Relaxed surfaces of Mn2Rh2Sb (P4/nmm)

Miller indices refer to the conventional cell with roughly a = 4.3 Å, c = 9.0 Å. A slab's termination, or an adsorbate's site, needn't be the most stable one. Unless it was free, the lattice is the bulk crystal's, which may come from another functional.

A (001) slab (4 Mn, 4 Rh and 2 Sb atoms, net moment 18.5 μB), relaxed in r2SCAN:
10
Lattice="4.2726 0 0 0 4.2726 0 0 0 20.7264" pbc="T T F"
Sb 3.204 3.204 7.095
Mn 1.068 1.068 7.261
Rh 3.204 1.068 8.781
Rh 1.068 3.204 8.781
Mn 1.068 1.068 10.356
Mn 3.204 3.204 10.37
Rh 3.204 1.068 11.946
Rh 1.068 3.204 11.946
Mn 3.204 3.204 13.465
Sb 1.068 1.068 13.631

A (001) slab with O added as an adsorbate (8 Mn, 1 O, 8 Rh and 4 Sb atoms, net moment 35.6 μB), relaxed in r2SCAN with the first 12 atoms held:
21
Lattice="4.2726 4.2726 0 -4.2726 4.2726 0 0 0 20.7264" pbc="T T F"
Sb -1.068 3.204 5.845
Sb 3.204 3.204 5.845
Mn 1.068 1.068 6.011
Mn 1.068 5.341 6.011
Rh -1.068 1.068 7.531
Rh -3.204 3.204 7.531
Rh 1.068 3.204 7.531
Rh -1.068 5.341 7.531
Mn 1.068 1.068 9.106
Mn -1.068 3.204 9.12
Mn 3.204 3.204 9.12
Mn 1.068 5.341 9.106
Rh 1.076 3.205 10.691
Rh -1.068 5.348 10.691
Rh 3.205 5.333 10.691
Rh 1.06 7.477 10.691
Mn -1.068 3.204 12.22
Mn 3.204 3.204 12.18
Sb 1.068 1.068 12.368
Sb 1.068 5.341 12.368
O 3.209 3.209 13.795

A (001) slab with CO added as an adsorbate (1 C, 8 Mn, 1 O, 8 Rh and 4 Sb atoms, net moment 36.9 μB), relaxed in r2SCAN with the first 12 atoms held:
22
Lattice="4.2726 4.2726 0 -4.2726 4.2726 0 0 0 20.7264" pbc="T T F"
Sb -1.068 3.204 5.845
Sb 3.204 3.204 5.845
Mn 1.068 1.068 6.011
Mn 1.068 5.341 6.011
Rh -1.068 1.068 7.531
Rh -3.204 3.204 7.531
Rh 1.068 3.204 7.531
Rh -1.068 5.341 7.531
Mn 1.068 1.068 9.106
Mn -1.068 3.204 9.12
Mn 3.204 3.204 9.12
Mn 1.068 5.341 9.106
Rh 1.083 3.204 10.691
Rh 3.204 5.326 10.691
Rh -1.068 5.356 10.691
Rh 1.053 7.477 10.691
Mn -1.068 3.204 12.183
Sb 1.068 1.068 12.348
Mn 3.204 3.205 12.316
Sb 1.068 5.341 12.348
C 3.204 3.205 14.396
O 3.204 3.206 15.53

A (001) slab (8 Mn, 8 Rh and 4 Sb atoms, net moment 37 μB), relaxed in r2SCAN with the first 12 atoms held:
20
Lattice="4.2726 4.2726 0 -4.2726 4.2726 0 0 0 20.7264" pbc="T T F"
Sb -1.068 3.204 5.845
Sb 3.204 3.204 5.845
Mn 1.068 1.068 6.011
Mn 1.068 5.341 6.011
Rh -1.068 1.068 7.531
Rh -3.204 3.204 7.531
Rh 1.068 3.204 7.531
Rh -1.068 5.341 7.531
Mn 1.068 1.068 9.106
Mn -1.068 3.204 9.12
Mn 3.204 3.204 9.12
Mn 1.068 5.341 9.106
Rh -1.068 1.068 10.69
Rh -3.205 3.204 10.69
Rh 1.068 3.204 10.69
Rh -1.068 5.341 10.69
Mn -1.068 3.204 12.206
Mn 3.204 3.205 12.209
Sb 1.068 1.068 12.376
Sb 1.068 5.341 12.376
